Relaxed point defects in Sr4Zr3O10 (Pbca)

Each is one defect in a periodic cell, named by the atoms that it adds and removes. Nearby atoms may have rearranged, and its site needn't be the most stable one. Unless it was free, the lattice is the bulk crystal's, which may come from another functional.

Sr in place of one O atom (O159Sr65Zr48, charge +3, atomic moments summing to 0.3 μB), loosely relaxed in r2SCAN:
272
Lattice="0 11.6633 0 -11.6338 5.8316 0 0 0 29.1255" pbc="T T T"
O -1.255 1.661 0.309
O -7.483 4.566 0.291
O -1.665 4.584 0.316
O -7.08 7.477 0.335
O -1.266 7.489 0.294
O -7.476 10.4 0.316
O -1.67 10.425 0.267
O -7.075 13.314 0.295
Sr -5.829 3.044 1.976
Sr -0.04 3.085 1.984
O -5.395 5.64 2.035
O -11.225 5.706 2.011
Sr -8.708 5.996 1.976
Sr -2.887 6.019 1.993
O -9.18 8.672 2.035
O -3.298 8.733 2.001
Sr -5.827 8.902 2.004
Sr -0.012 8.871 1.967
O -5.406 11.569 2.044
Sr -8.724 11.824 1.992
Sr -2.889 11.874 1.966
O -9.144 14.454 2.035
O -3.255 2.898 2.109
O -11.303 11.586 2.099
O -1.229 1.678 3.839
O -7.484 4.581 3.808
O -7.139 7.469 3.762
O -7.47 10.396 3.831
O -1.695 10.47 3.796
O -7.089 13.338 3.798
O -1.332 7.486 3.876
Zr -2.949 8.866 4.016
Zr -11.612 17.434 4.022
O -1.691 4.638 4.119
Zr -5.856 5.831 4.056
O -4.33 7.274 4.139
Zr -8.732 8.753 4.052
Zr -11.622 11.689 4.146
Zr -5.819 11.698 4.095
Zr -8.749 14.569 4.093
Zr -2.915 2.95 4.159
O -9.984 7.058 4.326
O -10.433 15.779 4.281
O -10.422 9.995 4.395
O -4.543 10.102 4.399
O -9.976 12.912 4.41
O -4.216 13.012 4.381
O -4.494 4.279 4.521
Sr -3.055 6.207 5.755
Sr -11.498 8.294 5.799
Sr -5.905 8.656 5.94
Sr -8.637 5.698 5.968
Sr -0.098 8.689 5.984
Sr -8.66 11.473 5.981
Sr -2.848 11.611 5.981
Sr -5.91 14.428 5.964
O -6.114 6.053 6.146
O -2.665 8.73 6.136
O -8.373 14.773 6.142
O -8.449 8.795 6.156
O -0.287 11.639 6.151
O -6.194 11.775 6.155
O -2.465 2.676 6.289
O -0.3 6.101 6.3
Sr -1.504 4.473 7.459
O -3.228 5.94 8.279
O -5.633 2.927 8.418
O -9.039 5.882 8.395
O -5.564 8.839 8.398
O -3.349 11.654 8.425
O -8.791 11.847 8.411
O -11.199 14.614 8.425
Sr -5.729 5.681 8.543
Sr -8.644 14.495 8.536
Sr -8.589 8.539 8.58
Sr -3.027 8.665 8.564
Sr -5.87 11.473 8.555
Sr -11.548 17.259 8.578
Sr -3.243 2.439 8.679
Sr -11.168 12.095 8.698
O -1.597 4.15 9.844
O -1.278 1.302 10.071
O -1.612 10.014 10.141
O -7.056 7.057 10.184
O -1.247 7.115 10.231
O -7.486 4.162 10.29
O -7.468 9.948 10.276
Zr -2.848 5.804 10.435
O -7 12.859 10.364
Zr -8.707 5.832 10.467
Zr -5.8 8.705 10.488
Zr -8.635 11.638 10.523
Zr -2.89 11.598 10.503
Zr -11.623 14.631 10.531
Zr -5.855 14.567 10.528
Zr -0.041 2.933 10.56
O -10.005 7.543 10.606
O -10.412 10.424 10.584
O -4.488 4.502 10.677
O -4.146 7.413 10.682
O -9.98 13.289 10.728
O -4.506 10.322 10.8
O -4.182 13.259 10.803
O -10.387 16.272 10.789
O -0.45 2.857 12.481
O -2.447 5.624 12.459
O -8.341 5.801 12.526
O -6.202 8.567 12.53
O -0.397 8.668 12.537
O -8.332 11.5 12.549
O -2.447 11.533 12.522
Sr -3 3.038 12.626
Sr -5.79 5.938 12.558
Sr -11.585 5.968 12.633
Sr -8.692 8.854 12.585
Sr -2.932 8.869 12.578
Sr -5.783 11.811 12.585
Sr -11.563 11.855 12.581
O -6.209 14.528 12.56
Sr -8.736 14.756 12.591
O -4.15 7.432 14.232
O -10.005 7.466 14.231
O -4.529 10.353 14.244
O -4.535 4.531 14.254
O -10.382 10.378 14.257
O -9.97 13.294 14.252
O -4.183 13.269 14.273
O -10.358 16.207 14.275
Zr -8.72 5.827 14.615
Zr -2.892 5.795 14.584
Zr -11.618 8.739 14.638
Zr -5.793 8.712 14.599
Zr -8.725 11.632 14.618
Zr -2.901 11.629 14.605
Zr -11.613 14.559 14.62
Zr -5.818 14.56 14.628
O -1.232 1.225 14.843
O -1.222 7.039 14.828
O -1.666 4.118 14.876
O -7.484 4.151 14.875
O -7.057 7.059 14.894
O -7.462 9.962 14.868
O -1.647 9.968 14.892
O -7.063 12.888 14.88
O -5.392 3.018 16.634
O -9.155 5.947 16.627
O -3.29 5.913 16.604
O -11.207 8.833 16.623
O -5.379 8.819 16.62
Sr -5.833 11.482 16.649
O -9.144 11.737 16.631
O -3.306 11.747 16.621
O -11.21 14.641 16.632
Sr -2.88 2.74 16.66
Sr -5.821 5.669 16.656
Sr -0.029 5.666 16.658
Sr -8.674 8.578 16.662
Sr -2.866 8.566 16.655
Sr -0.031 11.483 16.656
Sr -8.691 14.4 16.656
O -1.255 1.26 18.385
O -7.46 4.178 18.383
O -1.637 4.173 18.383
O -7.075 7.094 18.383
O -1.255 7.09 18.391
O -7.448 10.009 18.383
O -1.636 10.007 18.388
O -7.074 12.923 18.381
Zr -5.809 2.918 18.718
Zr -8.727 5.835 18.713
Zr -2.905 5.828 18.712
Zr -11.621 8.748 18.729
Zr -5.799 8.747 18.711
Zr -8.723 11.663 18.721
Zr -2.907 11.664 18.716
Zr -11.621 14.578 18.725
O -4.563 4.578 18.942
O -4.146 7.487 18.935
O -4.56 10.407 18.939
O -4.151 13.323 18.944
O -10.38 16.238 18.943
O -9.969 7.494 18.96
O -10.379 10.404 18.954
O -9.964 13.321 18.958
Sr -0.049 0.154 20.577
Sr -2.857 3.075 20.581
Sr -5.865 5.989 20.578
Sr -0.05 5.987 20.583
Sr -8.656 8.902 20.58
Sr -2.854 8.902 20.576
Sr -5.86 11.819 20.577
Sr -8.666 14.744 20.581
O -0.368 2.797 20.749
O -8.356 5.717 20.744
O -2.542 5.71 20.742
O -6.163 8.625 20.742
O -8.348 11.536 20.747
O -2.543 11.546 20.745
O -6.173 14.464 20.747
O -0.361 8.627 20.75
O -11.259 5.725 22.947
O -3.278 8.621 22.944
O -3.274 2.808 22.957
O -5.46 5.713 22.955
O -9.078 8.637 22.955
O -11.268 11.537 22.954
O -5.454 11.552 22.952
O -9.087 14.459 22.95
Sr -5.761 3.077 23.14
Sr -8.773 5.997 23.138
Sr -2.967 5.988 23.136
Sr -11.571 8.905 23.138
Sr -5.763 8.91 23.137
Sr -8.777 11.821 23.136
Sr -2.967 11.833 23.135
Sr -11.574 14.742 23.138
O -1.254 1.663 24.741
O -1.252 7.489 24.74
O -1.653 10.406 24.727
O -7.07 13.324 24.745
O -7.475 4.576 24.757
O -1.66 4.578 24.757
O -7.067 7.496 24.756
O -7.472 10.411 24.756
Zr -0.007 0.009 24.985
Zr -2.902 2.925 24.997
Zr -5.823 5.838 24.996
Zr -0.008 5.836 24.99
Zr -8.719 8.757 24.997
Zr -2.901 8.757 24.98
Zr -5.824 11.672 24.994
Zr -8.72 14.584 24.991
O -4.556 4.181 25.314
O -9.985 7.097 25.307
O -4.17 7.096 25.305
O -10.374 10.01 25.312
O -4.555 10.012 25.302
O -9.991 12.926 25.307
O -4.17 12.931 25.31
O -10.373 15.844 25.305
Sr -5.794 8.583 27.05
Sr -11.603 14.411 27.048
O -2.492 3.011 27.084
Sr -8.753 5.658 27.057
Sr -2.943 5.674 27.061
O -6.231 5.933 27.076
O -0.417 5.926 27.079
Sr -11.603 8.587 27.061
O -2.487 8.846 27.052
O -8.314 8.857 27.078
Sr -8.75 11.514 27.066
Sr -2.946 11.512 27.066
O -6.224 11.774 27.074
O -0.425 11.773 27.057
Sr -5.8 14.414 27.063
O -8.323 14.655 27.069
O -4.578 4.147 28.811
O -9.971 7.073 28.811
O -4.156 7.073 28.845
O -10.404 9.991 28.848
O -4.583 9.99 28.788
O -9.979 12.894 28.848
O -10.402 15.811 28.808
O -4.148 12.914 28.88
Zr -2.904 2.929 29.104
Zr -5.823 5.821 29.104
Zr -0.014 5.831 29.098
Zr -8.724 8.744 29.1
Zr -2.907 8.761 29.069
Zr -5.826 11.652 29.107
Zr -0.009 11.657 29.074
Zr -8.726 14.575 29.103

Sr in place of one O atom (O159Sr65Zr48, charge +1, atomic moments summing to 0.5 μB), loosely relaxed in r2SCAN:
272
Lattice="0 11.6633 0 -11.6338 5.8316 0 0 0 29.1255" pbc="T T T"
O -1.244 1.673 0.307
O -7.489 4.576 0.286
O -1.672 4.593 0.308
O -7.074 7.486 0.327
O -1.259 7.5 0.289
O -7.488 10.408 0.311
O -1.681 10.435 0.266
O -7.063 13.326 0.289
Sr -5.826 3.047 2.005
Sr -0.052 3.099 2.029
O -5.392 5.643 2.025
O -11.22 5.698 2.01
Sr -8.708 5.993 1.999
Sr -2.88 6.017 2.022
O -9.19 8.656 2.033
O -3.316 8.719 1.995
Sr -5.834 8.905 2.025
Sr -0.009 8.873 1.995
O -5.415 11.558 2.038
Sr -8.728 11.827 2.023
Sr -2.898 11.878 1.993
O -9.137 14.447 2.035
O -3.267 2.877 2.083
O -11.291 11.59 2.094
O -7.135 7.462 3.74
O -1.24 1.659 3.826
O -7.486 4.579 3.798
O -1.323 7.497 3.829
O -7.485 10.393 3.816
O -1.698 10.456 3.775
O -7.08 13.338 3.789
O -1.701 4.638 4.029
Zr -2.946 8.849 4.024
Zr -11.618 17.435 4.042
Zr -5.851 5.827 4.06
O -4.306 7.24 4.145
Zr -8.738 8.743 4.069
Zr -5.832 11.687 4.107
Zr -8.745 14.56 4.115
Zr -2.91 2.943 4.165
Zr 0 5.859 4.178
O -9.979 7.041 4.343
O -4.215 12.984 4.347
O -10.434 15.762 4.266
O -10.432 9.984 4.408
O -4.56 10.078 4.377
O -9.955 12.888 4.415
O -4.519 4.25 4.474
Sr -3.042 6.171 5.805
Sr -11.484 8.265 5.897
Sr -8.624 5.697 5.983
Sr -5.879 8.639 5.963
Sr -0.112 8.714 6.008
Sr -8.694 11.423 6.033
Sr -2.853 11.612 5.99
Sr -5.878 14.414 5.984
O -6.097 6.034 6.144
O -2.677 8.729 6.128
O -8.38 8.756 6.131
O -0.309 11.565 6.135
O -8.35 14.785 6.142
O -2.539 2.701 6.231
O -0.402 6.164 6.246
O -6.192 11.756 6.157
Sr -1.436 4.398 7.487
O -3.225 5.975 8.305
O -5.596 2.931 8.419
O -9.024 5.827 8.395
O -5.514 8.859 8.396
O -3.312 11.644 8.436
O -8.748 11.928 8.43
O -11.207 14.619 8.419
Sr -8.669 14.524 8.54
Sr -5.722 5.667 8.553
Sr -8.676 8.548 8.551
Sr -3.007 8.657 8.573
Sr -5.853 11.485 8.57
Sr -11.583 17.35 8.608
Sr -3.151 2.421 8.712
Sr -11.152 12.054 8.709
O -1.628 4.173 9.924
O -7.043 7.04 10.178
O -1.251 7.124 10.233
O -7.484 9.949 10.245
O -1.627 9.994 10.165
O -1.302 1.238 10.323
O -7.479 4.145 10.295
Zr -0.003 2.95 10.42
Zr -2.853 5.817 10.417
O -6.96 12.853 10.391
Zr -8.702 5.831 10.456
Zr -5.821 8.709 10.468
Zr -2.895 11.585 10.533
Zr -8.627 11.658 10.523
Zr -11.619 14.63 10.503
Zr -5.834 14.566 10.517
O -9.975 7.521 10.625
O -4.5 4.522 10.689
O -4.164 7.433 10.706
O -10.367 10.45 10.684
O -9.965 13.305 10.733
O -4.545 10.324 10.819
O -4.173 13.261 10.823
O -10.385 16.273 10.795
O -0.401 2.885 12.485
O -2.468 5.662 12.476
O -8.318 5.776 12.528
Sr -5.78 5.947 12.531
O -6.237 8.575 12.531
O -0.397 8.647 12.534
Sr -8.747 8.89 12.53
Sr -2.931 3.049 12.579
Sr -11.615 6.04 12.553
Sr -2.934 8.849 12.554
O -2.483 11.447 12.565
O -8.291 11.524 12.566
Sr -11.575 11.831 12.556
Sr -5.765 11.825 12.574
O -6.207 14.536 12.565
Sr -8.736 14.766 12.564
O -9.98 7.493 14.245
O -4.156 7.454 14.245
O -4.545 4.556 14.265
O -10.384 10.415 14.288
O -4.563 10.373 14.286
O -9.955 13.322 14.263
O -4.157 13.295 14.268
O -10.383 16.24 14.261
Zr -8.725 5.829 14.588
Zr -2.896 5.809 14.569
Zr -5.817 8.718 14.581
Zr -11.623 8.75 14.574
Zr -2.904 11.625 14.6
Zr -8.715 11.651 14.604
Zr -11.616 14.574 14.594
Zr -5.807 14.57 14.609
O -1.242 1.236 14.838
O -1.229 7.056 14.842
O -1.667 4.139 14.873
O -7.48 4.157 14.885
O -7.067 7.065 14.912
O -7.47 9.977 14.892
O -1.649 9.972 14.928
O -7.051 12.903 14.903
Sr -2.866 2.736 16.623
O -5.378 3.027 16.635
Sr -5.826 5.669 16.628
Sr -0.025 5.658 16.62
O -9.158 5.937 16.623
O -3.298 5.92 16.609
Sr -8.695 8.573 16.626
Sr -2.876 8.56 16.631
O -11.226 8.831 16.613
O -5.389 8.812 16.623
Sr -5.834 11.47 16.626
Sr -0.032 11.491 16.619
O -9.142 11.758 16.635
O -3.316 11.757 16.633
Sr -8.688 14.402 16.629
O -11.2 14.654 16.627
O -1.252 1.251 18.387
O -7.463 4.171 18.385
O -1.646 4.165 18.384
O -7.073 7.084 18.387
O -1.249 7.082 18.384
O -7.459 10 18.381
O -1.645 9.997 18.388
O -7.066 12.917 18.385
Zr -5.803 2.918 18.704
Zr -8.731 5.833 18.694
Zr -2.907 5.829 18.698
Zr -11.621 8.748 18.699
Zr -5.804 8.744 18.697
Zr -8.725 11.664 18.705
Zr -2.909 11.662 18.706
Zr -11.62 14.578 18.703
O -4.15 7.485 18.944
O -10.379 10.403 18.948
O -4.563 10.402 18.946
O -10.38 16.235 18.949
O -4.561 4.577 18.955
O -9.97 7.491 18.952
O -9.965 13.32 18.965
O -4.152 13.32 18.959
Sr -0.046 0.16 20.565
Sr -2.849 3.08 20.569
Sr -5.87 5.99 20.567
Sr -0.046 5.99 20.568
Sr -8.663 8.904 20.566
Sr -2.851 8.903 20.566
Sr -5.864 11.821 20.566
Sr -8.668 14.749 20.57
O -0.362 2.796 20.741
O -8.36 5.718 20.741
O -2.533 5.713 20.739
O -6.174 8.62 20.74
O -0.363 8.623 20.743
O -8.35 11.534 20.745
O -2.536 11.54 20.746
O -6.179 14.464 20.745
O -11.26 5.724 22.947
O -3.28 8.619 22.945
O -3.272 2.807 22.956
O -5.458 5.715 22.954
O -9.083 8.635 22.954
O -11.268 11.539 22.955
O -5.453 11.552 22.952
O -9.092 14.458 22.951
Sr -5.76 3.08 23.131
Sr -8.775 5.997 23.13
Sr -2.965 5.989 23.128
Sr -11.575 8.909 23.128
Sr -5.765 8.912 23.128
Sr -8.778 11.822 23.129
Sr -2.965 11.833 23.128
Sr -11.578 14.745 23.127
O -1.251 1.664 24.738
O -1.249 7.492 24.739
O -1.657 10.408 24.723
O -7.067 13.326 24.739
O -7.478 4.577 24.751
O -1.663 4.581 24.754
O -7.065 7.498 24.751
O -7.476 10.411 24.751
Zr -0.008 0.008 24.989
Zr -2.901 2.923 25.001
Zr -5.824 5.837 24.998
Zr -0.009 5.835 24.996
Zr -8.72 8.755 24.999
Zr -2.902 8.755 24.985
Zr -5.826 11.67 24.997
Zr -8.72 14.583 24.994
O -4.56 4.175 25.314
O -9.982 7.091 25.306
O -4.168 7.091 25.307
O -10.379 10.005 25.312
O -4.559 10.007 25.303
O -9.987 12.921 25.309
O -4.168 12.926 25.31
O -10.378 15.838 25.306
O -2.489 3.01 27.08
Sr -8.755 5.652 27.069
Sr -2.938 5.667 27.074
O -6.237 5.933 27.073
O -0.414 5.927 27.08
Sr -11.604 8.582 27.076
Sr -5.797 8.578 27.062
O -2.485 8.849 27.052
O -8.316 8.856 27.077
Sr -8.754 11.505 27.079
Sr -2.945 11.506 27.077
O -6.231 11.773 27.071
O -0.425 11.771 27.058
Sr -11.603 14.404 27.063
Sr -5.8 14.408 27.074
O -8.321 14.657 27.068
O -4.578 4.15 28.798
O -9.971 7.072 28.799
O -4.159 7.077 28.825
O -10.404 9.993 28.84
O -4.585 9.992 28.778
O -9.977 12.897 28.839
O -10.4 15.813 28.802
O -4.148 12.911 28.864
Zr -2.906 2.927 29.116
Zr -5.821 5.822 29.109
Zr -0.011 5.832 29.118
Zr -8.731 8.742 29.112
Zr -2.91 8.761 29.08
Zr -5.828 11.652 29.115
Zr -0.01 11.658 29.09
Zr -8.725 14.575 29.115

Sr in place of one Zr atom (O160Sr65Zr47, charge -2), loosely relaxed in r2SCAN:
272
Lattice="0 11.6633 0 -11.6338 5.8316 0 0 0 29.1255" pbc="T T T"
Zr -8.733 8.758 0.005
Zr -2.921 8.752 -0.001
O -1.251 1.679 0.29
O -7.5 4.603 0.257
O -1.674 4.61 0.254
O -7.063 7.522 0.253
O -1.228 7.537 0.269
O -7.485 10.437 0.287
O -1.677 10.425 0.276
O -7.062 13.346 0.275
O -11.039 5.613 1.875
O -3.385 2.921 1.993
Sr -0.008 3.128 2.021
O -5.477 5.747 2.015
Sr -2.936 5.965 2.036
O -3.376 8.518 1.998
Sr -5.872 8.923 2.046
O -11.254 11.569 2.032
O -5.357 11.564 2.009
Sr -8.719 11.844 2.046
Sr -2.846 11.908 2.05
O -9.137 14.495 2.04
Sr -5.878 3.111 2.052
Sr -8.637 6.023 2.062
O -9.12 8.623 2.053
Sr -0.057 8.951 2.072
O -1.296 1.901 3.682
O -1.877 10.356 3.69
O -7.509 4.583 3.84
O -1.734 4.692 3.841
O -1.221 7.525 3.845
O -7.015 7.554 3.829
O -7.481 10.486 3.772
O -7.007 13.319 3.799
Zr -2.924 2.949 4.092
Zr -5.832 5.835 4.128
Zr -2.944 8.731 4.077
Zr -11.63 11.648 4.123
Zr -5.783 11.646 4.08
Zr -8.728 14.532 4.147
Sr -11.622 5.837 4.187
Zr -8.717 8.771 4.195
O -4.659 4.152 4.304
O -4.15 7.005 4.349
O -4.662 9.908 4.304
O -10.444 9.96 4.344
O -9.914 12.82 4.306
O -4.111 12.897 4.318
O -9.748 7.163 4.677
O -10.282 15.641 4.681
Sr -0.113 2.691 5.999
Sr -8.652 5.53 6.028
Sr -2.866 5.688 5.996
Sr -0.134 8.519 6.037
Sr -5.819 8.575 6.007
Sr -2.918 11.463 6.017
Sr -8.574 11.594 5.999
Sr -5.777 14.367 5.988
O -2.655 3.115 6.166
O -6.169 5.94 6.193
O -0.356 5.963 6.187
O -2.644 8.82 6.177
O -8.222 9.1 6.211
O -6.048 11.765 6.162
O -8.219 14.465 6.212
O -0.657 0.332 6.5
O -5.424 3.02 8.423
O -9.044 5.925 8.418
O -3.281 5.983 8.417
O -5.456 8.845 8.434
O -11.247 8.913 8.415
O -3.361 11.744 8.448
O -9.059 11.773 8.425
O -11.248 14.656 8.421
Sr -2.928 2.69 8.537
Sr -8.763 8.583 8.509
Sr -5.757 5.65 8.566
Sr -2.977 8.587 8.576
Sr -11.554 11.498 8.558
Sr -5.802 11.455 8.559
Sr -8.755 14.373 8.57
Sr -11.566 17.34 8.616
O -1.268 1.257 10.202
O -7.476 4.14 10.204
O -1.674 4.15 10.182
O -7.039 7.049 10.222
O -1.231 7.062 10.21
O -7.498 9.961 10.205
O -1.657 9.988 10.205
O -7.048 12.891 10.215
Zr -0.002 2.911 10.436
Zr -2.898 5.817 10.441
Zr -5.805 14.562 10.447
Zr -8.706 5.812 10.45
Zr -5.825 8.726 10.467
Zr -8.713 11.642 10.464
Zr -2.918 11.645 10.451
Zr -11.631 14.56 10.451
O -4.561 4.573 10.778
O -9.993 7.465 10.757
O -4.156 7.487 10.787
O -10.379 10.403 10.79
O -4.57 10.389 10.803
O -9.974 13.302 10.786
O -4.162 13.314 10.807
O -10.351 16.204 10.805
O -0.411 2.815 12.526
Sr -2.926 3.083 12.52
O -8.297 5.731 12.537
O -2.485 5.72 12.53
Sr -11.604 5.998 12.522
Sr -5.784 5.992 12.525
O -6.25 8.629 12.542
O -0.42 8.634 12.533
Sr -8.76 8.904 12.516
Sr -2.931 8.912 12.529
O -8.291 11.543 12.537
O -2.482 11.545 12.536
Sr -11.606 11.832 12.527
Sr -5.783 11.84 12.534
O -6.234 14.482 12.535
Sr -8.747 14.749 12.521
O -4.572 4.587 14.271
O -9.965 7.502 14.264
O -4.148 7.502 14.267
O -10.389 10.418 14.268
O -4.575 10.417 14.27
O -9.961 13.334 14.264
O -4.145 13.334 14.265
O -10.391 16.251 14.265
Zr -5.814 2.915 14.569
Zr -8.722 5.829 14.573
Zr -2.905 5.829 14.568
Zr -11.632 8.745 14.567
Zr -5.819 8.744 14.574
Zr -8.722 11.659 14.573
Zr -2.906 11.659 14.569
Zr -11.63 14.576 14.569
O -1.244 1.248 14.886
O -7.477 4.164 14.895
O -1.66 4.163 14.889
O -7.064 7.081 14.905
O -1.244 7.079 14.891
O -7.475 9.996 14.903
O -1.658 9.994 14.896
O -7.059 12.911 14.89
Sr -2.879 2.742 16.605
O -5.391 3.017 16.621
Sr -5.841 5.656 16.608
Sr -0.027 5.657 16.607
O -9.152 5.933 16.622
O -3.328 5.933 16.62
Sr -8.697 8.571 16.609
Sr -2.878 8.571 16.607
O -11.21 8.849 16.618
O -5.388 8.846 16.623
Sr -5.842 11.488 16.606
Sr -0.029 11.486 16.605
O -9.148 11.768 16.621
O -3.329 11.766 16.621
Sr -8.695 14.403 16.607
O -11.207 14.677 16.62
O -1.253 1.256 18.37
O -7.469 4.172 18.373
O -1.654 4.171 18.371
O -7.07 7.087 18.372
O -1.252 7.087 18.372
O -7.469 10.003 18.371
O -1.652 10.003 18.371
O -7.069 12.919 18.37
Zr -5.809 2.921 18.688
Zr -8.731 5.838 18.688
Zr -2.913 5.838 18.689
Zr -11.626 8.754 18.687
Zr -5.809 8.753 18.688
Zr -8.73 11.67 18.689
Zr -2.914 11.67 18.688
Zr -11.625 14.584 18.688
O -9.969 7.5 18.948
O -10.387 10.415 18.948
O -10.387 16.245 18.95
O -4.571 4.584 18.95
O -4.152 7.498 18.951
O -4.571 10.415 18.95
O -9.969 13.33 18.952
O -4.153 13.33 18.951
Sr -0.058 0.17 20.564
Sr -2.847 3.084 20.565
Sr -5.878 6.005 20.565
Sr -0.058 6.001 20.567
Sr -8.665 8.915 20.566
Sr -2.849 8.915 20.567
Sr -5.873 11.836 20.568
Sr -8.666 14.748 20.568
O -0.362 2.803 20.731
O -8.361 5.717 20.732
O -2.541 5.713 20.732
O -6.182 8.634 20.731
O -0.364 8.631 20.731
O -8.356 11.543 20.731
O -2.542 11.546 20.731
O -6.182 14.466 20.73
O -3.289 2.807 22.929
O -11.259 5.71 22.922
O -5.455 5.712 22.93
O -9.09 8.644 22.935
O -3.287 8.622 22.929
O -11.261 11.541 22.933
O -5.442 11.539 22.932
O -9.094 14.451 22.931
Sr -5.765 3.084 23.131
Sr -8.786 6.009 23.132
Sr -2.974 6.002 23.13
Sr -11.569 8.913 23.131
Sr -5.766 8.912 23.132
Sr -8.781 11.834 23.13
Sr -2.965 11.839 23.129
Sr -11.573 14.747 23.131
O -1.263 1.654 24.685
O -7.474 4.568 24.704
O -1.657 4.573 24.706
O -7.078 7.49 24.713
O -1.256 7.485 24.71
O -7.469 10.406 24.708
O -1.653 10.393 24.696
O -7.068 13.315 24.704
Zr -0.016 0.01 24.995
Zr -2.899 2.923 24.994
Zr -5.833 5.839 24.996
Zr -0.01 5.837 24.995
Zr -8.715 8.761 25.006
Zr -2.903 8.752 24.994
Zr -5.825 11.671 24.997
Zr -8.713 14.58 25
O -4.567 4.17 25.283
O -9.983 7.091 25.275
O -4.168 7.08 25.279
O -10.387 9.999 25.287
O -4.566 9.998 25.281
O -9.981 12.914 25.284
O -4.16 12.915 25.287
O -10.375 15.833 25.271
O -2.482 3.022 27.041
O -6.265 5.939 27.037
O -0.418 5.938 27.05
O -2.501 8.841 27.044
O -6.235 11.762 27.049
O -0.439 11.771 27.017
O -8.287 14.647 27.043
Sr -8.772 5.656 27.08
Sr -2.937 5.667 27.078
Sr -11.598 8.581 27.102
Sr -5.795 8.59 27.092
O -8.307 8.884 27.053
Sr -8.752 11.512 27.103
Sr -2.936 11.495 27.103
Sr -11.624 14.414 27.069
Sr -5.788 14.407 27.09
O -4.562 4.205 28.746
O -9.998 7.141 28.717
O -4.178 7.095 28.739
O -10.36 15.837 28.656
O -10.38 10.03 28.807
O -4.562 10.017 28.774
O -9.98 12.93 28.795
O -4.17 12.946 28.767
Zr -2.914 2.932 29.111
Zr -11.609 5.828 29.12
Zr -5.825 5.842 29.094
Zr -0.012 5.859 29.119
Zr -5.816 11.677 29.122
Zr -8.745 14.596 29.117
